Relaxed structures from a DFT study of these cases:
- a 2-atom Mo cluster on α-cristobalite SiO2(101) with 4.9 Si-H per nm²
- a single Mo adatom on α-cristobalite SiO2(101) with 4.9 Si-H per nm²
- a 3-atom Mo cluster on α-cristobalite SiO2(101) with 4.9 Si-H per nm²
- a 4-atom Mo cluster on α-cristobalite SiO2(101) with 4.9 Si-H per nm²
- a 5-atom Mo cluster on α-cristobalite SiO2(101) with 4.9 Si-H per nm²
- a 6-atom Mo cluster on α-cristobalite SiO2(101) with 4.9 Si-H per nm²

They can include metastable forms and reference structures, such as a clean host or a free molecule. Learned potentials proposed many of the starting structures, and made any amorphous part.

A slab (H16Mo2O56Si32), relaxed in r2SCAN+rVV10 with the first 40 atoms held:
106
Lattice="12.8567 0 0 -2.0524 12.6918 0 0 0 26.7" pbc="T T F"
H 7.08 2.814 2
H 3.353 5.987 2
H -0.375 9.16 2
H 8.755 12.333 2
H 1.73 0.184 2.474
H 10.859 3.357 2.474
H 7.132 6.53 2.474
H 3.405 9.703 2.474
O 5.86 1.102 3.332
O 2.133 4.275 3.332
O 11.262 7.448 3.332
O 7.535 10.621 3.332
Si 6.589 2.542 3.355
Si 2.862 5.715 3.355
Si -0.866 8.888 3.355
Si 8.264 12.061 3.355
Si 2.254 0.294 3.843
O 9.267 0.518 3.774
Si 11.383 3.467 3.843
O 5.539 3.691 3.774
Si 7.656 6.64 3.843
O 1.812 6.864 3.774
Si 3.929 9.813 3.843
O 10.941 10.037 3.774
O 0 2.816 3.898
O 9.129 5.989 3.898
O 5.402 9.162 3.898
O 1.675 12.335 3.898
Si 5.232 0.017 4.345
O 2.383 1.84 4.29
Si 1.505 3.19 4.345
O 11.512 5.013 4.29
Si 10.634 6.363 4.345
O 7.785 8.186 4.29
Si 6.907 9.536 4.345
O 4.058 11.359 4.29
O 7.806 2.578 4.414
O 4.078 5.75 4.414
O 0.351 8.923 4.414
O 9.48 12.096 4.414
Si 9.104 1.722 4.843
Si 5.376 4.892 4.845
Si 1.65 8.065 4.844
Si 10.778 11.238 4.845
O 10.41 2.673 4.865
O 6.681 5.845 4.864
O 2.953 9.019 4.864
O -0.775 12.192 4.865
O 5.264 0.638 5.837
O 1.54 3.818 5.835
O 10.666 6.983 5.838
O 6.936 10.159 5.837
O 8.896 1.149 6.335
O 5.171 4.292 6.327
O 1.447 7.468 6.327
O 10.573 10.641 6.327
Si 4.7 0.343 7.32
O 0.239 2.084 7.29
Si 0.982 3.522 7.318
O 9.372 5.243 7.303
Si 10.107 6.687 7.321
O 5.646 8.418 7.306
Si 6.378 9.859 7.321
O 1.902 11.601 7.304
O 3.655 1.497 7.741
O 9.057 7.834 7.749
O 5.32 11.001 7.746
Si 9.499 1.255 7.828
Si 5.776 4.429 7.818
O -0.07 4.666 7.751
Si 2.058 7.609 7.816
Si -1.675 10.772 7.818
O 10.976 0.607 7.879
O 7.247 3.76 7.885
O 3.525 6.942 7.888
O -0.206 10.111 7.892
Si 12.49 0.983 8.31
O 9.648 2.809 8.304
Si 8.743 4.17 8.339
O 5.925 5.977 8.257
Si 5.034 7.327 8.337
O 2.199 9.159 8.252
Si 1.302 10.504 8.336
O -1.534 12.326 8.255
O 5.901 0.363 8.4
O 2.179 3.54 8.401
O 11.31 6.712 8.4
O 7.585 9.89 8.394
O 8.512 0.466 8.816
Si 3.493 2.69 8.831
O 4.792 3.653 8.829
Si -0.229 5.872 8.83
O 1.07 6.833 8.826
Si 8.893 9.038 8.831
O 10.196 9.997 8.828
Si 5.158 12.2 8.831
H 12.525 1.541 9.691
H 8.788 4.709 9.708
H 5.07 7.856 9.707
H 1.338 11.032 9.707
H 3.312 2.158 10.183
H -0.409 5.338 10.189
H 8.711 8.508 10.184
H 4.982 11.672 10.185
Mo 10.905 2.852 10.81
Mo 10.078 1.847 12.353

A slab (H16Mo2O56Si32), relaxed in r2SCAN+rVV10 with the first 40 atoms held:
106
Lattice="12.8567 0 0 -2.0524 12.6918 0 0 0 26.7" pbc="T T F"
H 7.08 2.814 2
H 3.353 5.987 2
H -0.375 9.16 2
H 8.755 12.333 2
H 1.73 0.184 2.474
H 10.859 3.357 2.474
H 7.132 6.53 2.474
H 3.405 9.703 2.474
O 5.86 1.102 3.332
O 2.133 4.275 3.332
O 11.262 7.448 3.332
O 7.535 10.621 3.332
Si 6.589 2.542 3.355
Si 2.862 5.715 3.355
Si -0.866 8.888 3.355
Si 8.264 12.061 3.355
Si 2.254 0.294 3.843
O 9.267 0.518 3.774
Si 11.383 3.467 3.843
O 5.539 3.691 3.774
Si 7.656 6.64 3.843
O 1.812 6.864 3.774
Si 3.929 9.813 3.843
O 10.941 10.037 3.774
O 0 2.816 3.898
O 9.129 5.989 3.898
O 5.402 9.162 3.898
O 1.675 12.335 3.898
Si 5.232 0.017 4.345
O 2.383 1.84 4.29
Si 1.505 3.19 4.345
O 11.512 5.013 4.29
Si 10.634 6.363 4.345
O 7.785 8.186 4.29
Si 6.907 9.536 4.345
O 4.058 11.359 4.29
O 7.806 2.578 4.414
O 4.078 5.75 4.414
O 0.351 8.923 4.414
O 9.48 12.096 4.414
Si 9.103 1.72 4.844
Si 5.376 4.892 4.846
Si 1.649 8.065 4.845
Si 10.779 11.238 4.845
O 10.409 2.67 4.867
O 6.68 5.846 4.865
O 2.953 9.02 4.864
O -0.775 12.192 4.865
O 5.263 0.645 5.834
O 1.537 3.813 5.837
O 10.673 6.999 5.83
O 6.952 10.158 5.835
O 8.893 1.135 6.337
O 5.167 4.303 6.331
O 1.446 7.472 6.33
O 10.572 10.646 6.33
Si 4.703 0.371 7.321
O 0.239 2.106 7.337
Si 0.984 3.542 7.327
O 9.38 5.263 7.284
Si 10.11 6.706 7.313
O 5.613 8.473 7.327
Si 6.387 9.89 7.32
O 1.898 11.633 7.326
O 3.672 1.538 7.739
O -0.061 4.7 7.739
O 9.057 7.855 7.734
O 5.369 11.081 7.709
Si 9.516 1.291 7.815
Si 5.784 4.465 7.817
Si 2.052 7.627 7.821
Si -1.676 10.789 7.821
O 10.978 0.622 7.895
O 7.256 3.806 7.872
O 3.518 6.959 7.901
O -0.206 10.129 7.893
O 5.93 6.018 8.238
O 2.202 9.181 8.243
O 9.644 2.834 8.279
Si 8.756 4.198 8.338
Si 5.025 7.357 8.345
Si 1.3 10.522 8.344
O -1.535 12.341 8.256
O 5.913 0.396 8.393
Si 12.49 1 8.352
O 2.191 3.579 8.4
O 11.308 6.739 8.397
O 7.586 9.906 8.403
Si 3.505 2.73 8.831
O 4.802 3.698 8.841
Si -0.234 5.894 8.829
O 1.061 6.864 8.838
Si 8.897 9.048 8.827
O 10.196 10.012 8.833
Si 5.163 12.236 8.829
O 8.531 0.523 8.865
H 12.516 1.511 9.731
H 8.811 4.761 9.693
H 5.065 7.867 9.723
H 1.335 11.036 9.72
H 3.324 2.191 10.182
H -0.416 5.355 10.179
H 8.716 8.51 10.177
H 5.001 11.655 10.162
Mo 8.449 1.795 11.161
Mo 6.643 2.439 11.761

A slab (H16Mo2O56Si32), relaxed in r2SCAN+rVV10 with the first 40 atoms held:
106
Lattice="12.8567 0 0 -2.0524 12.6918 0 0 0 26.7" pbc="T T F"
H 7.08 2.814 2
H 3.353 5.987 2
H -0.375 9.16 2
H 8.755 12.333 2
H 1.73 0.184 2.474
H 10.859 3.357 2.474
H 7.132 6.53 2.474
H 3.405 9.703 2.474
O 5.86 1.102 3.332
O 2.133 4.275 3.332
O 11.262 7.448 3.332
O 7.535 10.621 3.332
Si 6.589 2.542 3.355
Si 2.862 5.715 3.355
Si -0.866 8.888 3.355
Si 8.264 12.061 3.355
Si 2.254 0.294 3.843
O 9.267 0.518 3.774
Si 11.383 3.467 3.843
O 5.539 3.691 3.774
Si 7.656 6.64 3.843
O 1.812 6.864 3.774
Si 3.929 9.813 3.843
O 10.941 10.037 3.774
O 0 2.816 3.898
O 9.129 5.989 3.898
O 5.402 9.162 3.898
O 1.675 12.335 3.898
Si 5.232 0.017 4.345
O 2.383 1.84 4.29
Si 1.505 3.19 4.345
O 11.512 5.013 4.29
Si 10.634 6.363 4.345
O 7.785 8.186 4.29
Si 6.907 9.536 4.345
O 4.058 11.359 4.29
O 7.806 2.578 4.414
O 4.078 5.75 4.414
O 0.351 8.923 4.414
O 9.48 12.096 4.414
Si 9.104 1.719 4.846
Si 5.375 4.893 4.844
Si 1.649 8.065 4.846
Si 10.778 11.238 4.846
O 10.409 2.672 4.865
O 6.681 5.845 4.867
O 2.953 9.019 4.865
O -0.774 12.193 4.865
O 5.269 0.646 5.833
O 1.536 3.817 5.835
O 10.676 7.001 5.83
O 6.937 10.161 5.836
O 8.901 1.131 6.334
O 5.162 4.303 6.334
O 1.448 7.469 6.331
O 10.576 10.644 6.33
Si 4.718 0.354 7.318
O 0.268 2.099 7.348
Si 0.992 3.542 7.326
O 9.399 5.259 7.291
Si 10.119 6.705 7.315
O 5.639 8.445 7.324
Si 6.385 9.88 7.326
O 1.909 11.62 7.317
O 3.674 1.52 7.731
O 9.063 7.849 7.739
Si 9.52 1.274 7.821
O 7.277 3.801 7.849
Si 5.81 4.457 7.804
O -0.053 4.692 7.754
Si 2.06 7.62 7.819
Si -1.668 10.784 7.82
O 5.342 11.035 7.751
O 10.993 0.616 7.879
O 3.527 6.95 7.894
O -0.198 10.121 7.887
O 2.211 9.173 8.246
O 9.663 2.822 8.265
Si 8.781 4.179 8.334
O 5.929 5.998 8.264
Si 5.031 7.347 8.348
Si 1.308 10.514 8.34
O -1.521 12.335 8.257
O 5.923 0.39 8.39
Si 12.496 0.991 8.351
O 2.222 3.594 8.382
O 11.323 6.744 8.393
O 7.596 9.905 8.396
O 8.545 0.488 8.838
Si 3.509 2.714 8.806
O 4.841 3.659 8.847
Si -0.226 5.894 8.835
O 1.076 6.854 8.841
Si 8.903 9.047 8.827
O 10.206 10.006 8.834
Si 5.178 12.235 8.839
H 12.517 1.499 9.731
H 8.818 4.736 9.693
H 5.063 7.864 9.724
H 1.341 11.034 9.714
H 3.341 2.198 10.175
H -0.414 5.363 10.188
H 8.718 8.512 10.179
H 4.992 11.701 10.191
Mo 5.796 3.264 11.316
Mo 7.485 2.241 11.705

A slab (H16Mo2O56Si32), relaxed in r2SCAN+rVV10 with the first 40 atoms held:
106
Lattice="12.8567 0 0 -2.0524 12.6918 0 0 0 26.7" pbc="T T F"
H 7.08 2.814 2
H 3.353 5.987 2
H -0.375 9.16 2
H 8.755 12.333 2
H 1.73 0.184 2.474
H 10.859 3.357 2.474
H 7.132 6.53 2.474
H 3.405 9.703 2.474
O 5.86 1.102 3.332
O 2.133 4.275 3.332
O 11.262 7.448 3.332
O 7.535 10.621 3.332
Si 6.589 2.542 3.355
Si 2.862 5.715 3.355
Si -0.866 8.888 3.355
Si 8.264 12.061 3.355
Si 2.254 0.294 3.843
O 9.267 0.518 3.774
Si 11.383 3.467 3.843
O 5.539 3.691 3.774
Si 7.656 6.64 3.843
O 1.812 6.864 3.774
Si 3.929 9.813 3.843
O 10.941 10.037 3.774
O 0 2.816 3.898
O 9.129 5.989 3.898
O 5.402 9.162 3.898
O 1.675 12.335 3.898
Si 5.232 0.017 4.345
O 2.383 1.84 4.29
Si 1.505 3.19 4.345
O 11.512 5.013 4.29
Si 10.634 6.363 4.345
O 7.785 8.186 4.29
Si 6.907 9.536 4.345
O 4.058 11.359 4.29
O 7.806 2.578 4.414
O 4.078 5.75 4.414
O 0.351 8.923 4.414
O 9.48 12.096 4.414
Si 9.104 1.721 4.845
Si 5.375 4.892 4.845
Si 1.649 8.065 4.845
Si 10.778 11.237 4.844
O 10.41 2.673 4.865
O 6.681 5.845 4.865
O 2.953 9.019 4.865
O -0.775 12.193 4.865
O 5.263 0.641 5.836
O 1.543 3.817 5.835
O 10.666 6.987 5.837
O 6.937 10.161 5.836
O 8.904 1.147 6.339
O 5.16 4.294 6.325
O 1.448 7.468 6.329
O 10.572 10.636 6.325
Si 4.701 0.352 7.321
O 0.232 2.096 7.302
Si 0.984 3.53 7.319
O 9.368 5.256 7.304
Si 10.104 6.697 7.32
O 5.642 8.433 7.316
Si 6.38 9.871 7.323
O 1.902 11.61 7.309
O 3.655 1.508 7.74
O -0.065 4.684 7.738
O 9.056 7.847 7.746
O 5.33 11.022 7.744
Si 9.5 1.271 7.834
Si 5.773 4.434 7.813
Si 2.061 7.616 7.817
Si -1.673 10.772 7.814
O 10.976 0.618 7.902
O 7.243 3.762 7.867
O 3.527 6.946 7.893
O -0.203 10.111 7.887
O 5.93 5.983 8.247
O -1.527 12.329 8.237
Si 12.496 0.984 8.317
O 9.646 2.827 8.296
Si 8.733 4.18 8.337
Si 5.037 7.332 8.34
O 2.205 9.167 8.251
Si 1.303 10.509 8.337
O 5.902 0.376 8.401
O 2.178 3.55 8.405
O 11.309 6.724 8.399
O 7.587 9.903 8.396
O 8.514 0.488 8.832
Si 3.494 2.7 8.833
O 4.793 3.664 8.833
Si -0.229 5.885 8.82
O 1.07 6.845 8.832
Si 8.895 9.048 8.831
O 10.2 10.005 8.831
Si 5.162 12.217 8.833
H 12.554 1.52 9.709
H 8.759 4.722 9.705
H 5.075 7.851 9.715
H 1.334 11.033 9.71
H 3.316 2.163 10.184
H -0.415 5.33 10.178
H 8.712 8.516 10.184
H 4.982 11.683 10.185
Mo 11.19 3.095 10.673
Mo 10.591 2.557 12.521

A slab (H16Mo2O56Si32), relaxed in r2SCAN+rVV10 with the first 40 atoms held:
106
Lattice="12.8567 0 0 -2.0524 12.6918 0 0 0 26.7" pbc="T T F"
H 7.08 2.814 2
H 3.353 5.987 2
H -0.375 9.16 2
H 8.755 12.333 2
H 1.73 0.184 2.474
H 10.859 3.357 2.474
H 7.132 6.53 2.474
H 3.405 9.703 2.474
O 5.86 1.102 3.332
O 2.133 4.275 3.332
O 11.262 7.448 3.332
O 7.535 10.621 3.332
Si 6.589 2.542 3.355
Si 2.862 5.715 3.355
Si -0.866 8.888 3.355
Si 8.264 12.061 3.355
Si 2.254 0.294 3.843
O 9.267 0.518 3.774
Si 11.383 3.467 3.843
O 5.539 3.691 3.774
Si 7.656 6.64 3.843
O 1.812 6.864 3.774
Si 3.929 9.813 3.843
O 10.941 10.037 3.774
O 0 2.816 3.898
O 9.129 5.989 3.898
O 5.402 9.162 3.898
O 1.675 12.335 3.898
Si 5.232 0.017 4.345
O 2.383 1.84 4.29
Si 1.505 3.19 4.345
O 11.512 5.013 4.29
Si 10.634 6.363 4.345
O 7.785 8.186 4.29
Si 6.907 9.536 4.345
O 4.058 11.359 4.29
O 7.806 2.578 4.414
O 4.078 5.75 4.414
O 0.351 8.923 4.414
O 9.48 12.096 4.414
Si 9.104 1.719 4.845
Si 5.374 4.893 4.843
Si 1.649 8.065 4.846
Si 10.779 11.238 4.846
O 10.408 2.674 4.866
O 6.681 5.844 4.867
O 2.954 9.019 4.865
O -0.774 12.193 4.864
O 5.27 0.644 5.835
O 1.531 3.827 5.828
O 10.673 6.998 5.831
O 6.942 10.158 5.836
O 8.905 1.126 6.331
O 5.157 4.299 6.331
O 1.449 7.472 6.333
O 10.581 10.645 6.332
Si 4.728 0.362 7.327
Si 1.011 3.557 7.329
O 9.4 5.274 7.318
Si 10.128 6.718 7.322
O 5.659 8.438 7.336
Si 6.394 9.879 7.327
O 1.942 11.617 7.337
O 0.295 2.111 7.37
O 3.675 1.513 7.745
O 9.074 7.864 7.744
O 5.345 11.035 7.738
Si 9.533 1.271 7.814
O 7.28 3.795 7.837
Si 5.803 4.445 7.801
O -0.043 4.698 7.76
Si 2.067 7.622 7.819
Si -1.655 10.791 7.818
O 11.009 0.625 7.867
O 3.535 6.954 7.882
O -0.184 10.129 7.88
O 9.667 2.822 8.252
Si 8.782 4.173 8.33
O 5.924 5.984 8.264
O 2.219 9.172 8.25
Si 1.319 10.514 8.349
O -1.508 12.34 8.254
O 5.949 0.415 8.392
Si 12.51 0.996 8.356
O 2.262 3.631 8.354
O 11.337 6.757 8.392
Si 5.037 7.34 8.351
O 7.606 9.921 8.394
O 8.557 0.487 8.833
Si 3.509 2.713 8.824
O 4.88 3.608 8.849
Si -0.216 5.902 8.839
O 1.089 6.857 8.847
Si 8.913 9.064 8.83
O 10.22 10.017 8.836
Si 5.194 12.226 8.833
H 12.516 1.491 9.74
H 8.78 4.689 9.709
H 5.064 7.852 9.727
H 1.342 11.026 9.726
H 3.279 2.199 10.174
H -0.412 5.373 10.192
H 8.724 8.53 10.181
H 5.001 11.687 10.181
Mo 6.505 2.596 10.842
Mo 5.835 2.36 12.727

A slab (H16Mo2O56Si32), relaxed in r2SCAN+rVV10 with the first 40 atoms held:
106
Lattice="12.8567 0 0 -2.0524 12.6918 0 0 0 26.7" pbc="T T F"
H 7.08 2.814 2
H 3.353 5.987 2
H -0.375 9.16 2
H 8.755 12.333 2
H 1.73 0.184 2.474
H 10.859 3.357 2.474
H 7.132 6.53 2.474
H 3.405 9.703 2.474
O 5.86 1.102 3.332
O 2.133 4.275 3.332
O 11.262 7.448 3.332
O 7.535 10.621 3.332
Si 6.589 2.542 3.355
Si 2.862 5.715 3.355
Si -0.866 8.888 3.355
Si 8.264 12.061 3.355
Si 2.254 0.294 3.843
O 9.267 0.518 3.774
Si 11.383 3.467 3.843
O 5.539 3.691 3.774
Si 7.656 6.64 3.843
O 1.812 6.864 3.774
Si 3.929 9.813 3.843
O 10.941 10.037 3.774
O 0 2.816 3.898
O 9.129 5.989 3.898
O 5.402 9.162 3.898
O 1.675 12.335 3.898
Si 5.232 0.017 4.345
O 2.383 1.84 4.29
Si 1.505 3.19 4.345
O 11.512 5.013 4.29
Si 10.634 6.363 4.345
O 7.785 8.186 4.29
Si 6.907 9.536 4.345
O 4.058 11.359 4.29
O 7.806 2.578 4.414
O 4.078 5.75 4.414
O 0.351 8.923 4.414
O 9.48 12.096 4.414
Si 5.377 4.896 4.835
Si 10.779 11.239 4.848
Si 9.11 1.731 4.853
O 10.41 2.68 4.86
O 6.68 5.848 4.867
Si 1.642 8.058 4.863
O 2.951 9.013 4.866
O -0.768 12.184 4.863
O 1.693 3.798 5.825
O 10.606 6.994 5.827
O 6.905 10.135 5.85
O 5.222 0.608 5.855
O 5.181 4.287 6.314
O 1.4 7.471 6.346
O 10.546 10.664 6.331
O 8.918 1.275 6.396
O 0.071 2.112 6.998
Si 0.829 3.53 7.152
Si 4.635 0.335 7.333
O -0.119 4.815 7.32
O 9.188 5.364 7.341
Si 10.025 6.771 7.311
Si 6.285 9.918 7.325
O 5.445 8.532 7.356
O 1.881 11.572 7.394
O 3.562 1.503 7.708
O 9.022 7.971 7.703
O 5.317 11.165 7.682
Si 5.661 4.496 7.833
Si 11.09 10.908 7.837
Si 9.478 1.4 7.909
Si 1.879 7.533 7.894
O 3.388 6.94 7.989
O -0.319 10.21 7.982
O 10.932 0.763 8.064
O 7.122 3.816 8.06
O 5.812 6.052 8.235
O -1.604 12.468 8.193
Si 12.5 1.201 8.341
O 5.823 0.444 8.427
Si 8.622 4.305 8.415
O 11.236 6.746 8.364
Si 4.892 7.391 8.371
O 1.985 9.083 8.373
O 7.451 9.909 8.442
Si 1.205 10.5 8.422
O 9.608 2.976 8.452
O 1.878 3.417 8.461
Si -0.416 5.67 8.724
Si 3.34 2.7 8.767
O 4.554 3.763 8.763
O 0.915 6.653 8.85
Si 8.824 9.133 8.825
O 10.057 10.175 8.84
Si 5.117 12.313 8.815
O 8.419 0.653 8.867
H 8.696 4.87 9.779
H 4.977 7.883 9.753
H 1.289 11.045 9.786
H 3.192 2.195 10.147
Mo 11.438 3.819 10.078
H 4.965 11.723 10.148
Mo 0.332 2.688 10.198
H 8.691 8.551 10.164
H 12.275 1.531 11.101
H -0.761 4.727 11.381

A slab (H16Mo2O56Si32), relaxed in PBEsol with the first 40 atoms held:
106
Lattice="12.8567 0 0 -2.0524 12.6918 0 0 0 26.7" pbc="T T F"
H 7.08 2.814 2
H 3.353 5.987 2
H -0.375 9.16 2
H 8.755 12.333 2
H 1.73 0.184 2.474
H 10.859 3.357 2.474
H 7.132 6.53 2.474
H 3.405 9.703 2.474
O 5.86 1.102 3.332
O 2.133 4.275 3.332
O 11.262 7.448 3.332
O 7.535 10.621 3.332
Si 6.589 2.542 3.355
Si 2.862 5.715 3.355
Si -0.866 8.888 3.355
Si 8.264 12.061 3.355
Si 2.254 0.294 3.843
O 9.267 0.518 3.774
Si 11.383 3.467 3.843
O 5.539 3.691 3.774
Si 7.656 6.64 3.843
O 1.812 6.864 3.774
Si 3.929 9.813 3.843
O 10.941 10.037 3.774
O 0 2.816 3.898
O 9.129 5.989 3.898
O 5.402 9.162 3.898
O 1.675 12.335 3.898
Si 5.232 0.017 4.345
O 2.383 1.84 4.29
Si 1.505 3.19 4.345
O 11.512 5.013 4.29
Si 10.634 6.363 4.345
O 7.785 8.186 4.29
Si 6.907 9.536 4.345
O 4.058 11.359 4.29
O 7.806 2.578 4.414
O 4.078 5.75 4.414
O 0.351 8.923 4.414
O 9.48 12.096 4.414
Si 9.105 1.719 4.857
O 10.416 2.671 4.885
Si 5.378 4.892 4.858
O 6.687 5.847 4.881
Si 1.652 8.064 4.859
O 2.96 9.021 4.881
Si 10.781 11.237 4.858
O -0.768 12.194 4.882
O 5.266 0.638 5.847
O 1.539 3.806 5.849
O 10.671 6.986 5.846
O 6.957 10.153 5.847
O 8.889 1.143 6.363
O 5.162 4.31 6.353
O 1.445 7.481 6.355
O 10.571 10.654 6.355
Si 4.699 0.366 7.34
Si 0.983 3.537 7.347
O 9.373 5.252 7.327
Si 10.108 6.698 7.337
Si 6.385 9.892 7.338
O 1.884 11.627 7.346
O 0.23 2.098 7.359
O 5.596 8.476 7.35
O 9.048 7.855 7.75
O 5.373 11.1 7.717
Si 9.516 1.295 7.848
O 3.666 1.542 7.754
Si 5.779 4.472 7.848
O -0.068 4.702 7.753
O 10.974 0.606 7.934
O 7.248 3.793 7.908
O 3.514 6.948 7.946
Si 2.048 7.633 7.857
O -0.213 10.114 7.939
Si -1.681 10.792 7.856
O 9.653 2.834 8.341
O 5.941 6.027 8.287
O 2.209 9.186 8.303
O -1.527 12.343 8.316
O 5.9 0.393 8.433
Si 12.486 1.004 8.399
O 2.18 3.579 8.441
Si 8.744 4.197 8.399
O 11.302 6.744 8.435
Si 5.022 7.365 8.392
O 7.574 9.907 8.442
Si 1.294 10.528 8.392
O 8.533 0.525 8.92
Si 3.502 2.725 8.866
O 4.794 3.711 8.885
Si -0.237 5.887 8.861
O 1.059 6.867 8.884
Si 8.89 9.04 8.86
O 10.188 10.016 8.878
Si 5.153 12.229 8.872
H 12.508 1.527 9.786
H 8.793 4.764 9.765
H 5.067 7.884 9.779
H 1.332 11.057 9.775
H 3.326 2.176 10.228
H -0.42 5.338 10.221
H 8.709 8.492 10.22
H 4.999 11.613 10.204
Mo 8.457 1.672 11.125
Mo 6.737 2.252 11.718

A slab (H16Mo2O56Si32), relaxed in rev-vdW-DF2 with the first 40 atoms held:
106
Lattice="12.8567 0 0 -2.0524 12.6918 0 0 0 26.7" pbc="T T F"
H 7.08 2.814 2
H 3.353 5.987 2
H -0.375 9.16 2
H 8.755 12.333 2
H 1.73 0.184 2.474
H 10.859 3.357 2.474
H 7.132 6.53 2.474
H 3.405 9.703 2.474
O 5.86 1.102 3.332
O 2.133 4.275 3.332
O 11.262 7.448 3.332
O 7.535 10.621 3.332
Si 6.589 2.542 3.355
Si 2.862 5.715 3.355
Si -0.866 8.888 3.355
Si 8.264 12.061 3.355
Si 2.254 0.294 3.843
O 9.267 0.518 3.774
Si 11.383 3.467 3.843
O 5.539 3.691 3.774
Si 7.656 6.64 3.843
O 1.812 6.864 3.774
Si 3.929 9.813 3.843
O 10.941 10.037 3.774
O 0 2.816 3.898
O 9.129 5.989 3.898
O 5.402 9.162 3.898
O 1.675 12.335 3.898
Si 5.232 0.017 4.345
O 2.383 1.84 4.29
Si 1.505 3.19 4.345
O 11.512 5.013 4.29
Si 10.634 6.363 4.345
O 7.785 8.186 4.29
Si 6.907 9.536 4.345
O 4.058 11.359 4.29
O 7.806 2.578 4.414
O 4.078 5.75 4.414
O 0.351 8.923 4.414
O 9.48 12.096 4.414
Si 9.104 1.716 4.865
O 10.417 2.671 4.894
Si 5.377 4.889 4.864
O 6.688 5.846 4.891
Si 1.65 8.061 4.865
O 2.961 9.02 4.891
Si 10.779 11.234 4.864
O -0.766 12.193 4.892
O 5.264 0.651 5.846
O 1.538 3.82 5.848
O 10.672 7.003 5.843
O 6.96 10.16 5.847
O 8.878 1.125 6.367
O 5.153 4.29 6.356
O 1.434 7.462 6.357
O 10.56 10.635 6.357
Si 4.683 0.368 7.335
O 0.218 2.088 7.333
Si 0.961 3.538 7.338
O 9.358 5.247 7.291
Si 10.086 6.702 7.327
O 5.592 8.46 7.332
Si 6.366 9.889 7.331
O 1.886 11.614 7.33
O 3.629 1.532 7.747
O -0.104 4.695 7.745
O 9.015 7.854 7.742
O 5.333 11.088 7.701
O 10.968 0.58 7.94
Si 9.505 1.274 7.858
O 7.245 3.756 7.914
Si 5.775 4.444 7.853
O 3.511 6.916 7.942
Si 2.044 7.608 7.86
O -0.212 10.089 7.934
Si -1.683 10.772 7.858
O 9.662 2.825 8.33
O 5.949 6.005 8.283
O 2.219 9.167 8.297
O -1.518 12.33 8.306
O 5.881 0.406 8.438
Si 12.487 0.991 8.386
O 2.152 3.582 8.445
Si 8.749 4.186 8.375
O 11.271 6.743 8.442
Si 5.024 7.345 8.381
Si 1.299 10.512 8.381
O 7.548 9.914 8.45
O 8.514 0.511 8.924
Si 3.472 2.716 8.867
O 4.78 3.688 8.889
Si -0.265 5.879 8.864
O 1.043 6.85 8.887
Si 8.865 9.037 8.863
O 10.177 10.003 8.883
Si 5.134 12.221 8.861
H 8.798 4.768 9.729
H 12.521 1.527 9.763
H 5.069 7.873 9.761
H 1.336 11.049 9.759
H 3.288 2.16 10.22
H -0.45 5.322 10.217
H 8.683 8.482 10.216
H 4.962 11.605 10.185
Mo 8.524 1.644 11.363
Mo 6.834 2.289 12.009

A slab (H16Mo2O56Si32), relaxed in PBEsol with the first 40 atoms held:
106
Lattice="12.8567 0 0 -2.0524 12.6918 0 0 0 26.7" pbc="T T F"
H 7.08 2.814 2
H 3.353 5.987 2
H -0.375 9.16 2
H 8.755 12.333 2
H 1.73 0.184 2.474
H 10.859 3.357 2.474
H 7.132 6.53 2.474
H 3.405 9.703 2.474
O 5.86 1.102 3.332
O 2.133 4.275 3.332
O 11.262 7.448 3.332
O 7.535 10.621 3.332
Si 6.589 2.542 3.355
Si 2.862 5.715 3.355
Si -0.866 8.888 3.355
Si 8.264 12.061 3.355
Si 2.254 0.294 3.843
O 9.267 0.518 3.774
Si 11.383 3.467 3.843
O 5.539 3.691 3.774
Si 7.656 6.64 3.843
O 1.812 6.864 3.774
Si 3.929 9.813 3.843
O 10.941 10.037 3.774
O 0 2.816 3.898
O 9.129 5.989 3.898
O 5.402 9.162 3.898
O 1.675 12.335 3.898
Si 5.232 0.017 4.345
O 2.383 1.84 4.29
Si 1.505 3.19 4.345
O 11.512 5.013 4.29
Si 10.634 6.363 4.345
O 7.785 8.186 4.29
Si 6.907 9.536 4.345
O 4.058 11.359 4.29
O 7.806 2.578 4.414
O 4.078 5.75 4.414
O 0.351 8.923 4.414
O 9.48 12.096 4.414
Si 9.107 1.722 4.858
O 10.417 2.674 4.882
Si 5.378 4.891 4.857
O 6.687 5.846 4.882
Si 1.652 8.064 4.86
O 2.96 9.02 4.882
Si 10.781 11.238 4.859
O -0.768 12.194 4.882
O 1.56 3.809 5.845
O 5.26 0.629 5.852
O 10.663 6.978 5.85
O 6.936 10.15 5.851
O 5.163 4.3 6.35
O 8.895 1.17 6.368
O 1.442 7.478 6.357
O 10.57 10.657 6.356
Si 4.689 0.343 7.342
O 0.216 2.085 7.308
Si 0.98 3.519 7.325
O 9.342 5.251 7.331
Si 10.089 6.692 7.338
O 5.611 8.428 7.337
Si 6.364 9.865 7.341
O 1.886 11.596 7.339
O -0.083 4.687 7.7
O 3.635 1.506 7.752
O 9.044 7.855 7.757
O 5.315 11.031 7.751
O 10.958 0.61 7.939
Si 9.485 1.285 7.875
O 7.231 3.749 7.929
Si 5.763 4.438 7.852
Si 2.039 7.612 7.863
Si -1.692 10.792 7.862
O 3.506 6.932 7.95
O -0.225 10.113 7.952
O 5.926 5.988 8.306
O 2.184 9.159 8.329
O -1.539 12.347 8.319
O 5.88 0.377 8.443
Si 12.473 1.006 8.367
O 9.656 2.84 8.371
O 2.153 3.549 8.441
Si 8.72 4.195 8.405
O 11.289 6.72 8.434
Si 5.02 7.338 8.393
O 7.558 9.897 8.44
Si 1.287 10.515 8.4
Si -0.251 5.853 8.829
O 8.495 0.503 8.877
Si 3.476 2.69 8.865
O 4.773 3.667 8.874
O 1.048 6.821 8.879
Si 8.876 9.041 8.867
O 10.172 10.021 8.879
Si 5.148 12.212 8.865
H 12.526 1.582 9.775
H 8.758 4.75 9.778
H 5.067 7.872 9.774
H 1.331 11.058 9.777
H 3.292 2.146 10.226
H -0.453 5.226 10.195
H 8.7 8.493 10.227
H 4.975 11.664 10.225
Mo 11.4 3.281 10.436
Mo 10.977 3.047 12.3
